Relaxed structures: amorphous Ge40Ga16Sb11Te33

A learned potential made each cell by melting and quenching, and DFT then relaxed it at 0 K.

A cell of the glass, with its volume free (Ga15Ge39Sb11Te32), relaxed in r2SCAN+rVV10:
97
Lattice="14.112 0 0 0 14.112 0 0 0 14.112" pbc="T T T"
Te 11.428 7.632 0.107
Ga 2.436 4.724 0.176
Ge 3.55 8.342 0.307
Ge 3.155 2.349 0.463
Te 5.718 1.832 0.624
Sb 12.458 11.665 0.805
Te 7.683 6.842 1.024
Te 0.019 5.033 1.217
Sb 4.488 12.962 1.238
Ga 13.879 7.694 1.274
Ge 10.825 3.727 1.495
Ga 10.105 6.041 1.763
Ge 3.693 10.35 1.822
Te 3.928 6.152 1.932
Ge 9.5 14.08 1.896
Ga 7.942 9.35 2.067
Ge 13.892 1.479 2.153
Te 8.665 2.509 2.434
Ge 2.163 1.896 2.677
Te 7.326 12.765 2.682
Ge 13.291 13.278 2.772
Ga 12.453 3.041 3.269
Ge 1.78 10.282 3.415
Ge 3.109 13.89 3.418
Te 5.684 9.344 3.501
Sb 13.644 8.877 3.575
Te 10.054 9.721 3.615
Ge 1.153 12.532 4.016
Sb 10.931 13.382 4.164
Te 5.36 2.617 4.289
Sb 10.284 5.938 4.443
Ge 2.771 3.453 4.547
Ge 2.788 5.946 4.457
Ga 9.525 3.351 4.906
Te 6.651 6.044 4.971
Ge 0.47 6.833 4.99
Ge 11.363 1.698 5.056
Ge 4.715 0.178 5.184
Sb 12.818 4.872 5.207
Ga 6.748 12.959 5.227
Te 2.922 9.467 5.666
Ge 6.689 10.55 5.728
Ge 8.766 9.264 5.892
Ge 7.214 3.677 5.984
Ge 4.347 6.795 6.35
Ge 0.431 12.971 6.323
Ge 8.812 6.845 6.642
Te 8.467 0.322 6.691
Ga 13.004 0.873 6.693
Ge 2.453 2.772 6.894
Te 13.158 10.737 6.915
Ge 10.495 12.606 6.883
Ga 0.652 8.369 6.993
Ge 3.564 0.619 7.255
Ge 0.167 2.719 7.703
Te 11.888 7.37 7.817
Ge 9.507 10.597 7.871
Ge 5.793 10.132 8.022
Ge 3.341 10.65 8.046
Ga 2.179 12.886 8.017
Te 3.847 4.657 8.193
Ge 11.021 4.809 8.183
Ge 6.244 3.527 8.269
Ge 5.348 1.276 8.735
Te 6.682 7.691 8.789
Te 11.693 13.937 8.842
Ge 7.286 13.947 9.011
Te 2.102 8.595 9.213
Sb 13.504 4.591 9.394
Ga 10.616 9.035 9.436
Ga 13.186 11.697 9.451
Sb 7.552 11.347 9.62
Te 0.277 1.986 10.218
Ga 7.407 3.931 10.416
Te 1.238 12.706 10.403
Te 9.656 5.395 10.595
Ge 8.709 7.899 10.591
Ge 4.459 6.582 10.701
Te 4.097 1.12 10.96
Te 8.387 1.304 10.99
Te 12.128 10.121 11.232
Sb 0.168 7.295 11.418
Te 2.206 5.311 11.764
Te 4.306 10.779 11.87
Te 5.88 4.846 12.272
Ga 6.173 0.621 12.399
Ge 5.096 8.31 12.469
Ga 7.545 8.252 12.815
Sb 11.26 3.241 13.041
Ge 12.722 5.554 13.035
Te 11.887 13.665 13.018
Ge 6.071 12.242 13.153
Sb 13.65 1.666 13.598
Ge 1.193 8.493 13.611
Te 2.278 0.012 13.718
Te 8.239 10.704 13.818
Te 0.99 11.082 14.016

A cell of the glass, with its volume free (Ga17Ge41Sb11Te34), relaxed in r2SCAN+rVV10:
103
Lattice="14.4614 0 0 0 14.4614 0 0 0 14.4614" pbc="T T T"
Ga 5.282 4.016 0.238
Ge 1.092 9.89 0.258
Ge 12.46 11.987 0.286
Te 13.438 0.073 0.406
Ga 14.056 4.703 0.549
Te 1.36 2.793 0.578
Ga 5.278 8.716 0.588
Ge 5.215 1.566 0.728
Ga 8.757 10.071 0.843
Te 6.143 11.175 0.842
Ge 11.912 7.888 1.177
Te 7.867 1.167 1.284
Te 2.858 8.237 1.552
Ga 10.399 2.408 1.753
Te 7.009 7.203 1.796
Te 0.929 11.561 2.328
Ge 5.108 5.222 2.404
Sb 3.668 0.335 2.56
Te 13.419 6.191 2.579
Sb 12.168 10.125 2.768
Te 9.611 4.776 3.232
Ge 9.546 9.994 3.252
Sb 10.739 14.173 3.34
Ge 2.942 10.193 3.425
Ge 5.453 10.805 3.444
Te 3.34 2.968 3.64
Ge 7.35 1.808 3.744
Ge 6.947 4.199 3.765
Ga 6.221 8.484 3.981
Ge 9.154 12.16 4.429
Te 0.665 14.299 4.368
Ge 5.59 0.296 4.466
Te 13.196 3.489 4.734
Te 2.177 6.412 4.888
Ge 6.662 12.54 4.869
Ge 13.528 9.603 5.023
Te 8.619 8.068 5.09
Ga 1.479 9.065 5.154
Ga 12.679 13.96 5.197
Ge 10.638 3.469 5.328
Sb 9.31 1.141 5.358
Ge 4.764 7.092 5.411
Te 12.254 7.48 5.764
Ge 4.018 1.734 5.873
Ge 12.91 11.721 6.213
Sb 6.522 5.258 6.256
Ga 1.701 1.133 6.383
Te 3.335 12.14 6.353
Sb 10.287 11.426 6.78
Sb 14.434 2.951 7.237
Ge 1.765 5.039 7.203
Ge 2.496 9.792 7.235
Ge 5.938 12.062 7.194
Ga 4.486 8.421 7.404
Te 12.074 0.857 7.452
Ga 8.759 9.342 7.456
Te 4.315 3.847 7.563
Te 9.905 4.414 7.654
Ge 6.426 9.791 7.915
Ge 1.713 13.655 7.893
Sb 9.631 13.772 8.19
Ge 14.148 12.305 8.297
Ge 11.944 7.343 8.35
Ge 12.391 4.918 8.527
Ga 6.904 13.603 8.903
Ge 0.993 10.409 9.028
Te 6.774 1.679 9.235
Ge 1.219 6.158 9.425
Ge 9.855 8.233 9.362
Te 3.813 7.007 9.597
Sb 14.048 8.308 9.645
Te 8.14 6.304 9.952
Te 3.225 13.428 10.085
Ga 13.092 13.491 10.151
Ge 6.489 9.831 10.332
Ge 10.722 13.459 10.571
Te 14.001 1.426 10.795
Ge 4.197 9.265 11.023
Ge 2.388 11.008 10.972
Te 12.078 5.438 11.129
Te 3.16 2.905 11.159
Ge 0.205 4.626 11.324
Te 7.09 12.188 11.253
Ga 5.697 2.08 11.602
Ge 10.424 9.292 11.593
Te 9.991 1.176 11.777
Ge 7.451 8.039 11.808
Ga 9.751 11.643 11.811
Ga 1.874 0.65 11.926
Ge 12.891 9.271 11.866
Sb 13.581 11.786 12.25
Te 7.025 3.995 12.788
Te 4.999 7.44 12.821
Ga 12.31 1.486 12.893
Te 5.129 14.451 13.13
Ge 1.629 11.732 13.168
Te 0.999 6.339 13.31
Ge 3.023 4.167 13.556
Sb 9.403 7.931 13.701
Ge 13.71 8.33 13.982
Te 11.689 3.801 14.105
Ge 1.802 14.108 14.22
Te 9.778 12.413 14.361

A cell of the glass, with its volume free (Ga15Ge39Sb11Te32), relaxed in r2SCAN+rVV10:
97
Lattice="14.0982 0 0 0 14.0982 0 0 0 14.0982" pbc="T T T"
Te 11.787 11.502 0.104
Te 6.64 1.394 0.384
Ge 10.016 4.007 0.434
Ge 3.539 9.418 0.591
Sb 10.12 1.046 0.784
Ge 12.539 13.994 0.755
Te 2.822 2.967 1.022
Ge 4.263 5.424 1.28
Te 9.333 12.383 1.528
Te 13.534 4.276 1.707
Te 5.764 8.35 1.825
Te 5.253 12.461 1.953
Te 9.293 6.122 2.23
Ga 11.91 6.373 2.203
Te 1.702 9.984 2.572
Ge 1.755 0.477 2.811
Ge 13.547 13.937 3.032
Ga 2.778 12.397 3.102
Te 6.359 3.413 3.239
Sb 10.209 2.472 3.283
Ga 6.307 10.594 3.438
Ga 3.744 3.159 3.564
Te 2.995 5.843 3.845
Te 12.58 11.366 3.798
Ga 0.326 5.327 4.146
Ga 10.087 12.166 4.052
Te 13.062 7.567 4.174
Ge 12.47 1.551 4.372
Sb 5.04 8.615 4.622
Sb 9.096 0.45 4.878
Ge 2.22 1.774 4.897
Ge 8.264 10.785 4.898
Ga 8.973 5.913 4.971
Sb 6.255 14.061 5.006
Ge 2.629 9.732 5.112
Ge 0.15 3.096 5.187
Ge 6.839 4.722 5.43
Sb 3.235 12.251 5.755
Sb 8.761 8.471 6.069
Te 10.873 4.613 6.179
Ga 4.606 5.439 6.155
Ge 12.825 10.79 6.35
Ge 7.228 12.198 6.647
Ge 0.703 9.185 6.713
Ga 12.247 0.983 6.754
Ge 5.591 1.307 7.193
Ge 3.169 1.736 7.205
Ge 7.265 3.078 7.288
Ge 10.885 9.61 7.306
Sb 9.654 1.527 7.455
Ge 13.237 12.94 7.501
Sb 0.363 6.677 7.617
Te 4.613 7.654 7.65
Te 13.76 2.847 7.8
Te 3.047 4.26 7.816
Ge 1.617 12.88 7.851
Sb 5.181 11.491 8.133
Ge 12.072 7.671 8.235
Ga 7.22 8.06 8.264
Ge 8.733 13.234 8.346
Ga 10.643 5.774 8.563
Te 1.718 10.371 8.919
Ge 10.116 11.272 9.138
Ge 5.137 13.962 9.173
Ge 2.646 0.524 9.418
Ge 8.416 6.274 9.414
Ge 7.184 4.156 9.468
Ge 6.606 9.918 9.727
Te 12.249 12.633 9.997
Ge 3.739 6.793 10.076
Ge 7.362 0.117 10.244
Ge 1.156 7.192 10.275
Ga 13.701 10.481 10.537
Ga 5.17 4.835 10.653
Ge 11.646 4.757 10.666
Te 12.031 8.512 10.684
Te 10.87 2.174 10.764
Ge 8.221 2.457 10.917
Ge 8.53 10.639 11.04
Te 3.523 2.9 11.229
Te 0.173 4.697 11.292
Te 4.791 8.924 11.358
Ge 8.59 6.793 11.858
Te 7.872 12.8 12.396
Te 3.792 13.182 12.366
Ge 10.612 5.653 12.769
Te 14.073 0.803 12.912
Te 6.468 5.537 12.997
Te 0.461 10.493 13.029
Te 8.625 9.065 13.136
Ga 4.356 1.672 13.332
Ge 7.922 3.327 13.254
Ge 5.384 11.244 13.595
Te 2.608 6.939 13.686
Ga 0.156 5.847 13.758
Te 12.179 7.523 13.91
Sb 1.563 12.922 14.045

A cell of the glass, with its volume free (Ga17Ge41Sb11Te34), relaxed in r2SCAN+rVV10:
103
Lattice="14.4284 0 0 0 14.4284 0 0 0 14.4284" pbc="T T T"
Ga 0.372 10.08 0.443
Ga 6.315 13.299 0.435
Sb 7.451 3.228 0.65
Te 9.004 13.433 0.577
Ge 3.302 5.937 0.722
Ge 4.589 8.113 0.835
Te 6.165 10.714 0.847
Ge 11.635 1.845 1.001
Ge 13.789 7.925 0.973
Ga 12.602 14.054 1.006
Te 0.767 0.15 1.109
Ge 9.312 1.44 1.524
Ga 5.057 2.418 1.473
Ge 10.949 5.351 1.695
Ge 0.978 6.226 1.672
Ge 0.223 3.957 1.912
Te 7.433 7.147 2.189
Sb 11.418 7.991 2.191
Ge 8.615 4.826 2.448
Te 1.703 11.273 2.383
Te 4.809 14.379 2.478
Ge 12.343 3.555 2.578
Ge 3.091 9.065 2.772
Te 11.952 12.329 2.754
Te 4.169 4.398 2.919
Ge 1.895 0.679 3.481
Ga 1.878 3.139 3.473
Ge 6.583 11.052 3.471
Ge 7.005 13.595 3.931
Te 1.519 7.28 4.04
Ga 14.153 11.931 4.149
Sb 9.435 1.042 4.166
Te 9.018 10.073 4.298
Sb 8.035 3.61 4.796
Sb 12.076 2.31 4.906
Te 4.49 9.96 4.874
Ge 4.478 7.208 5.129
Te 12.842 9.862 5.065
Ge 0.726 13.949 5.253
Te 11.389 6.467 5.413
Ge 1.66 3.961 5.798
Ge 10.388 4.06 5.991
Ga 9.244 8.011 6.077
Ge 5.863 13.566 6.176
Te 6.996 6.736 6.423
Sb 3.133 13.245 6.48
Te 10.556 13.299 6.59
Ga 9.043 11.202 6.712
Te 4.178 3.381 6.789
Ge 1.049 5.943 7.146
Ge 3.038 7.452 7.241
Te 0.462 2.172 7.443
Ge 13.654 9.278 7.432
Te 6.494 11.318 7.507
Ga 13.163 6.831 7.564
Ge 2.922 1.187 7.696
Ge 1.652 9.504 7.74
Te 6.821 0.977 7.856
Ga 10.32 4.087 8.436
Te 9.792 9.25 8.361
Ga 9.153 14.328 8.514
Ge 2.627 11.555 8.806
Te 0.307 12.933 8.765
Sb 12.407 11.103 8.948
Ge 1.285 4.323 9.003
Te 7.716 4.368 9.136
Ge 7.032 7.097 9.231
Ge 12.034 5.55 9.37
Te 10.861 1.665 9.522
Sb 4.27 7.058 9.6
Sb 3.853 4.249 9.922
Sb 6.055 12.851 10.132
Te 3.291 0.855 10.235
Sb 1.354 8.836 10.339
Te 8.899 12.527 10.525
Ge 13.874 4.306 10.575
Ga 10.76 6.92 10.932
Ge 0.823 0.092 10.994
Ge 13.614 10.2 11.131
Ga 3.006 10.67 11.469
Te 5.606 10.488 11.598
Ge 8.198 3.983 11.668
Ge 9.779 2.048 11.915
Te 0.69 6.053 12.047
Ge 11.842 8.738 12.07
Ge 14.055 2.345 12.157
Ga 8.719 14.331 12.493
Te 6.1 0.27 12.619
Ge 9.485 5.803 12.628
Te 6.255 7.292 12.626
Te 2.066 12.833 12.725
Ge 3.742 4.608 12.934
Te 12.281 13.383 12.896
Ge 6.233 4.646 12.999
Ga 14.1 11.565 13.103
Ge 11.828 2.667 13.154
Ge 13.021 6.942 13.302
Te 2.544 8.922 13.643
Ge 11.493 5.032 13.731
Te 3.371 2.162 13.807
Ga 8.427 7.364 14.15
Te 10.303 9.383 14.212
Ga 0.815 2.591 14.391

A cell of the glass, with its volume free (Ga15Ge39Sb11Te32), relaxed in r2SCAN+rVV10:
97
Lattice="14.0822 0 0 0 14.0822 0 0 0 14.0822" pbc="T T T"
Ga 2.2 10.838 0.017
Ge 12.272 9.221 0.125
Ge 10.941 1.729 0.237
Ge 0.511 4.028 0.388
Te 7.002 5.742 0.358
Ge 9.757 5.926 0.397
Ge 6.968 1.365 0.527
Ge 4.178 12.231 0.47
Te 13.658 6.474 0.624
Sb 4.188 0.76 0.814
Te 3.111 4.288 0.899
Ge 8.453 11.394 0.93
Ge 0.075 0.282 1.085
Ga 5.276 9.059 1.208
Ge 13.031 2.379 1.544
Ge 9.062 1.086 1.839
Ge 12.739 12.534 1.768
Te 0.383 10.537 2.097
Ge 2.069 0.182 2.477
Te 5.477 11.327 2.563
Ga 9.813 6.452 2.803
Ga 9.043 12.901 2.864
Te 9.365 9.018 2.965
Te 12.267 5.712 3.518
Sb 4.629 7.585 3.475
Ga 12.037 2.983 3.728
Ge 9.585 2.538 3.751
Sb 2.34 11.877 3.831
Te 11.485 12.86 3.949
Te 6.155 3.896 4.006
Sb 1.719 4.451 3.957
Ge 2.397 1.85 4.211
Te 1.985 8.26 4.189
Ge 8.656 4.798 4.267
Ga 4.069 5.333 4.766
Te 4.593 0.49 4.926
Ge 7.962 12.854 5.168
Te 6.385 8.58 5.402
Ga 10.264 9.462 5.386
Te 12.836 8.998 5.5
Te 8.714 1.244 5.964
Ga 6.219 2.226 6.046
Te 0.502 12.581 6.006
Ga 1.088 1.135 6.101
Ge 12.28 6.39 6.243
Te 12.902 2.567 6.253
Ge 0.272 4.861 6.257
Te 9.94 11.815 6.619
Ga 2.718 8.417 6.699
Te 9.457 4.559 6.782
Ge 4.682 9.979 6.878
Ge 6.427 11.858 7.014
Te 3.838 6.045 7.329
Te 9.227 8.168 7.531
Sb 7.158 5.742 7.975
Te 2.661 2.052 8.102
Ga 12.035 8.139 8.205
Ge 1.693 4.623 8.262
Ga 8.094 10.433 8.253
Te 5.884 3.192 8.434
Ge 1.03 11.379 8.469
Te 0.967 8.718 8.623
Te 5.939 13.581 8.922
Te 12.704 12.332 9.116
Ge 0.791 0.542 9.383
Te 5.445 9.35 9.398
Te 8.986 2.116 9.786
Sb 11.821 2.141 9.941
Ge 11.838 9.998 9.949
Ge 2.329 12.562 10.242
Ge 4.728 11.746 10.381
Sb 8.206 6.29 10.648
Te 9.348 10.895 10.596
Ga 1.674 5.329 10.718
Sb 11.776 6.632 10.79
Te 4.308 5.479 10.9
Ge 1.17 1.397 11.646
Ge 12.163 4.128 11.603
Ge 8.537 3.798 11.689
Sb 0.298 7.336 11.896
Ga 8.753 8.777 12.039
Ge 13.333 9.86 11.994
Sb 11.448 0.194 12.074
Sb 3.754 1.017 12.052
Ge 0.451 3.681 12.079
Ge 0.981 11.633 12.146
Ge 6.017 7.261 12.217
Ga 4.257 3.556 12.677
Ge 5.699 11.575 12.716
Ge 13.993 13.787 12.803
Ge 10.66 7.705 13.023
Te 7.659 13.359 13.015
Ge 6.652 3.394 13.195
Ge 10.407 3.877 13.289
Ge 7.059 9.636 13.609
Te 3.14 8.404 13.947
Te 11.014 11.593 13.982

A cell of the glass, with its volume free (Ga17Ge41Sb11Te34), relaxed in r2SCAN+rVV10:
103
Lattice="14.3669 0 0 0 14.3669 0 0 0 14.3669" pbc="T T T"
Ga 6.102 5.57 0.001
Te 3.618 1.283 0.089
Ge 3.914 9.996 0.126
Ga 7.113 13.246 0.44
Ga 6.214 9.419 0.562
Te 13.586 0.197 0.824
Ge 11.139 1.113 0.847
Te 0.595 7.291 1.075
Ge 0.102 10.463 1.133
Ge 6.421 3.499 1.366
Ga 9.052 6.683 1.627
Te 12.751 4.473 1.772
Sb 6.015 0.904 1.905
Sb 2.61 11.485 1.877
Ge 1.108 4.671 2.034
Te 6.512 7.236 2.099
Te 7.415 11.207 2.129
Te 8.922 4.031 2.225
Ge 13.419 12.41 2.362
Te 10.815 12.11 2.899
Ga 10.355 0.466 3.118
Te 4.525 4.085 3.182
Te 10.958 7.774 3.223
Te 3.54 9.209 3.346
Sb 1.516 1.344 4.046
Ge 4.28 1.409 4.09
Ga 5.591 10.628 4.055
Te 7.953 0.787 4.172
Sb 11.472 4.927 4.204
Te 12.151 1.669 4.621
Te 1.343 5.701 4.682
Ge 13.823 12.359 4.882
Ge 8.456 3.554 4.968
Te 0.277 9.785 5.064
Ge 9.321 8.466 5.201
Te 5.013 12.958 5.198
Ge 6.078 4.514 5.349
Ge 11.471 11.823 5.51
Ge 7.16 9.621 5.678
Ge 13.315 5.945 5.847
Ga 1.346 3.276 5.889
Ge 4.529 6.478 5.979
Ge 1.053 13.913 6.003
Sb 5.622 2.07 6.399
Te 9.389 6.149 6.365
Ge 11.011 9.613 6.544
Te 9.707 13.221 6.749
Ga 13.055 8.295 6.784
Ge 2.948 12.533 6.759
Sb 2.44 9.902 6.89
Ga 12.036 1.638 7.248
Ge 6.003 8.097 7.222
Ga 8.425 11.031 7.282
Te 13.563 3.842 7.516
Te 3.271 2.888 7.79
Ge 14.09 0.404 7.944
Ge 3.982 5.511 8.239
Ge 7.894 6.912 8.372
Sb 6.337 13.682 8.683
Te 7.362 4.321 8.783
Te 10.012 1.435 8.853
Te 1.434 5.869 8.928
Te 13.44 12.394 8.915
Ge 3.759 13.17 9.03
Ge 5.298 9.563 9.138
Ga 1.126 10.562 9.143
Sb 10.778 9.963 9.223
Te 13.524 8.685 9.432
Ge 7.168 11.156 9.39
Ga 9.663 7.621 9.932
Ge 0.691 1.469 9.986
Ge 3.423 10.998 10.1
Ga 9.573 3.618 10.167
Te 11.37 5.556 10.349
Ga 5.455 5.527 10.41
Ge 1.588 3.798 10.62
Ge 2.591 0.138 10.754
Ge 5.241 7.994 11.03
Sb 6.645 0.596 11.232
Te 2.632 8.047 11.382
Ge 12.581 12.672 11.545
Ge 3.889 4.023 11.567
Ge 7.83 11.182 11.741
Te 13.155 0.941 11.774
Ge 4.254 1.601 11.911
Ge 8.568 7.499 12.059
Ge 7.283 5.449 12.263
Ga 10.252 11.532 12.38
Ge 4.027 11.484 12.473
Te 8.622 3.152 12.639
Ge 6.875 9.089 12.606
Ge 6.152 12.779 12.616
Te 0.091 11.044 12.714
Te 0.133 3.927 12.844
Sb 14.017 6.688 12.802
Sb 2.042 13.191 13.067
Ge 11.59 5.655 13.154
Te 9.574 13.903 13.738
Ga 11.042 3.293 13.889
Ge 10.049 7.404 13.891
Te 3.534 5.195 14.019
Ga 2.836 7.851 13.985
Te 11.259 9.75 14.088
